Relaxed structures: P6222 NbGe2(0001) on Fddd Ag2SO4(001)

4 cells of NbGe2(0001) on 3 of Ag2SO4(001), with [1-210] along [310]; the film is strained by +2.4% and +0.9% in the plane and −0.6% along its normal. The learned potential PET-MAD placed the film on the substrate, for up to three pairs of terminations. DFT then relaxed up to 6 Å on each side of the interface, with the rest of the substrate held and the rest of the film rigid, and the same atoms of each slab alone.

The interface (36 Ag, 48 Ge, 24 Nb, 72 O and 18 S atoms), relaxed in r2SCAN+rVV10:
198
Lattice="-8.6615 -5.0776 0 8.6615 -5.0776 0 0 0 44.8" pbc="T T F"
O 2.289 -8.506 6.913
O -5.182 -6.733 6.915
O 0.593 -6.733 6.915
O -0.598 -3.429 6.913
O 5.176 -3.429 6.913
O -2.294 -1.655 6.915
S -4.33 -7.616 7.744
S 1.445 -7.616 7.744
S -1.443 -2.538 7.744
Ag -7.146 -5.847 7.837
Ag -1.372 -5.847 7.837
Ag 4.402 -5.847 7.837
Ag -4.394 -4.269 7.843
Ag 1.38 -4.269 7.843
Ag 7.154 -4.269 7.843
O 0.577 -8.482 8.618
O -3.454 -6.748 8.606
O 2.321 -6.748 8.606
O -2.311 -3.404 8.618
O 3.464 -3.404 8.618
O -0.567 -1.671 8.606
O -6.628 -5.943 10.204
O -0.854 -5.943 10.204
O 4.92 -5.943 10.204
O -4.922 -4.21 10.205
O 0.853 -4.21 10.205
O 6.627 -4.21 10.205
Ag 0.043 -8.341 10.989
Ag -2.936 -6.881 10.982
Ag 2.838 -6.881 10.982
Ag -2.844 -3.263 10.989
Ag 2.93 -3.263 10.989
Ag -0.049 -1.803 10.982
S -5.774 -5.077 11.058
S 0 -5.077 11.058
S 5.774 -5.077 11.058
O -4.93 -5.945 11.918
O 0.844 -5.945 11.918
O 6.618 -5.945 11.918
O -6.618 -4.21 11.918
O -0.844 -4.21 11.918
O 4.93 -4.21 11.918
O -0.599 -8.484 13.356
O -2.288 -6.749 13.356
O 3.487 -6.749 13.356
O -3.487 -3.407 13.356
O 2.288 -3.407 13.356
O 0.6 -1.671 13.356
S -1.444 -7.616 14.214
Ag -4.331 -5.776 14.214
Ag 1.444 -5.776 14.214
Ag 7.218 -5.776 14.214
Ag -7.218 -4.38 14.214
Ag -1.444 -4.38 14.214
Ag 4.331 -4.38 14.214
S -4.331 -2.539 14.214
S 1.444 -2.539 14.214
O -2.288 -8.484 15.073
O -0.599 -6.749 15.073
O 5.175 -6.749 15.073
O -5.175 -3.407 15.073
O 0.6 -3.407 15.073
O 2.288 -1.671 15.073
O 0.844 -9.287 16.51
O -3.731 -5.945 16.51
O 2.043 -5.945 16.51
O -2.043 -4.21 16.51
O 3.731 -4.21 16.51
O -0.844 -0.868 16.51
Ag -2.887 -8.314 17.369
Ag 2.887 -8.314 17.369
Ag 0 -6.918 17.369
S -2.887 -5.078 17.369
S 2.887 -5.078 17.369
Ag 0 -3.237 17.369
Ag -2.887 -1.841 17.369
Ag 2.887 -1.841 17.369
S 0 0 17.369
O -0.844 -9.287 18.227
O -2.043 -5.945 18.227
O 3.731 -5.945 18.227
O -3.731 -4.21 18.227
O 2.043 -4.21 18.227
O 0.844 -0.868 18.227
O -5.163 -6.728 19.671
O 5.216 -3.366 19.667
O -0.59 -3.28 19.747
O -2.369 -1.635 19.657
O 2.362 -8.604 19.799
O 0.573 -6.961 19.837
Ag 4.205 -5.677 20.399
S -4.276 -7.56 20.547
Ag -1.388 -5.653 20.538
Ag 1.547 -4.473 20.453
Ag -1.456 -9.236 20.637
Ag -7.133 -5.964 20.593
Ag -4.115 -4.29 20.556
S -1.45 -2.373 20.559
S 1.491 -7.776 20.677
O -3.41 -6.665 21.338
O -0.622 -1.354 21.289
O 3.557 -3.345 21.425
O 2.307 -6.874 21.528
O -2.213 -3.173 21.547
O 0.702 -8.694 21.572
O 0.701 -3.606 22.413
O 4.8 -5.971 22.542
O -0.778 -5.507 22.868
O -5.92 -6.233 22.98
O -4.458 -4.338 22.989
O 6.071 -3.918 22.95
S 0.242 -4.596 23.409
S 5.596 -5.187 23.503
Ag 0.36 -1.335 23.628
Ag 3.101 -7.15 23.777
S -4.922 -5.497 23.76
Ag 2.956 -3.366 23.927
Ag 0.77 -8.735 23.992
O 6.714 -6.01 24.004
O 1.395 -5.32 23.963
Ag -2.754 -3.17 24.095
O -3.805 -6.351 24.264
Ag -1.524 -7.303 24.381
O -0.393 -3.763 24.514
O 4.655 -4.914 24.667
O -5.541 -5.058 25.074
Ge 2.434 -7.702 26.149
Ge 0.661 -0.736 26.193
Nb -4.303 -6.05 26.553
Ge -1.533 -5.852 26.625
Ge -3.086 -3.456 26.604
Ge 2.794 -3.286 26.564
Ge -2.841 -8.303 26.716
Nb -0.082 -8.346 26.727
Ge 6.901 -5.761 26.663
Nb 4.219 -5.744 26.728
Ge 1.246 -5.61 26.66
Nb -0.182 -3.347 26.659
Ge -5.952 -5.732 28.655
Nb -4.475 -3.225 28.836
Ge -1.618 -3.243 28.833
Ge 1.356 -3.242 28.799
Ge 1.362 -8.413 28.855
Ge -1.543 -8.349 28.933
Ge -3.005 -5.885 28.874
Ge 5.656 -5.856 28.921
Ge 2.694 -5.797 28.865
Nb 4.219 -3.332 28.919
Nb -0.125 -0.746 28.924
Nb -0.141 -5.8 28.98
Ge 0.634 -9.617 31.118
Ge -3.716 -7.08 31.123
Nb 2.032 -7.091 31.132
Ge 4.94 -7.11 31.123
Ge -5.213 -4.579 31.053
Ge 3.439 -4.562 31.128
Nb 6.364 -4.558 31.145
Nb -2.28 -4.548 31.11
Ge 0.645 -4.495 31.122
Ge -0.883 -2.022 31.117
Nb 2.052 -1.994 31.09
Ge -0.873 -7.094 31.158
Nb -0.129 -8.358 33.362
Ge 2.746 -8.38 33.363
Ge -3.005 -8.339 33.364
Ge -7.336 -5.8 33.364
Nb -4.46 -5.819 33.362
Ge -1.584 -5.841 33.363
Ge 1.326 -5.8 33.364
Nb 4.201 -5.819 33.362
Ge 7.077 -5.841 33.363
Ge -3.005 -3.261 33.364
Nb -0.129 -3.28 33.362
Ge 2.746 -3.302 33.363
Ge 1.306 -8.4 35.6
Ge -1.567 -8.308 35.605
Ge -3.025 -5.862 35.6
Ge 5.637 -5.862 35.6
Ge -5.898 -5.769 35.605
Nb -0.129 -5.817 35.586
Ge 2.763 -5.769 35.605
Nb -4.46 -3.278 35.586
Ge 1.306 -3.323 35.6
Nb 4.201 -3.278 35.586
Ge -1.567 -3.23 35.605
Nb -0.129 -0.74 35.586
Nb 2.031 -7.089 37.676
Nb -2.299 -4.551 37.676
Nb 6.362 -4.551 37.676
Nb 2.031 -2.012 37.676
Ge 0.564 -9.585 37.9
Ge -0.831 -7.106 37.9
Ge -3.767 -7.046 37.9
Ge 4.894 -7.046 37.9
Ge -5.161 -4.567 37.9
Ge 3.5 -4.567 37.9
Ge 0.564 -4.507 37.9
Ge -0.831 -2.028 37.9

The strained slab of P6222 NbGe2(0001) alone (48 Ge and 24 Nb atoms), relaxed in r2SCAN+rVV10:
72
Lattice="-8.6615 -5.0776 0 8.6615 -5.0776 0 0 0 25.6" pbc="T T F"
Ge -3.145 -8.229 7.04
Ge -1.427 -5.921 7.036
Ge 1.165 -5.693 7.033
Ge 2.925 -3.378 7.027
Ge 2.843 -7.978 7.065
Ge 7.168 -5.443 7.061
Ge -3.093 -3.636 7.066
Ge 1.228 -1.097 7.069
Nb -0.015 -8.24 7.309
Nb -4.574 -5.914 7.309
Nb 4.32 -5.697 7.306
Nb -0.248 -3.378 7.306
Ge 1.404 -8.399 9.412
Ge -1.61 -8.312 9.378
Ge 5.734 -5.861 9.412
Ge -2.977 -5.837 9.376
Ge 2.719 -5.772 9.372
Ge -5.992 -5.75 9.412
Ge 1.356 -3.299 9.37
Ge -1.661 -3.211 9.413
Nb -0.129 -5.807 9.496
Nb -4.459 -3.266 9.497
Nb 4.202 -3.265 9.495
Nb -0.13 -0.725 9.498
Ge 0.613 -9.59 11.687
Ge -0.885 -7.1 11.678
Nb 2.045 -7.068 11.688
Ge 4.943 -7.051 11.686
Ge -3.701 -7.049 11.678
Ge -5.199 -4.56 11.686
Ge 3.445 -4.562 11.676
Nb -2.3 -4.543 11.688
Ge 0.63 -4.51 11.676
Nb 6.375 -4.53 11.688
Ge -0.868 -2.021 11.686
Nb 2.03 -2.004 11.688
Ge 2.748 -8.366 13.93
Ge -3.004 -8.325 13.931
Nb -0.128 -8.344 13.929
Ge -7.335 -5.786 13.931
Nb -4.459 -5.805 13.929
Ge -1.583 -5.827 13.93
Ge 1.327 -5.786 13.931
Nb 4.203 -5.805 13.929
Ge 7.078 -5.827 13.93
Nb -0.128 -3.267 13.929
Ge 2.748 -3.289 13.93
Ge -3.004 -3.247 13.931
Ge 1.307 -8.387 16.167
Ge -1.566 -8.294 16.171
Ge -5.897 -5.755 16.171
Ge -3.024 -5.848 16.167
Nb -0.128 -5.803 16.153
Ge 2.765 -5.755 16.171
Ge 5.638 -5.848 16.167
Nb -4.459 -3.265 16.153
Ge 1.307 -3.309 16.167
Nb 4.203 -3.265 16.153
Ge -1.566 -3.216 16.171
Nb -0.128 -0.726 16.153
Nb 2.033 -7.076 18.242
Nb -2.298 -4.537 18.242
Nb 6.363 -4.537 18.242
Nb 2.033 -1.998 18.242
Ge 0.565 -9.571 18.467
Ge -0.829 -7.092 18.466
Ge -3.766 -7.032 18.467
Ge 4.896 -7.032 18.467
Ge -5.16 -4.553 18.466
Ge 3.501 -4.553 18.466
Ge 0.565 -4.493 18.467
Ge -0.829 -2.015 18.466
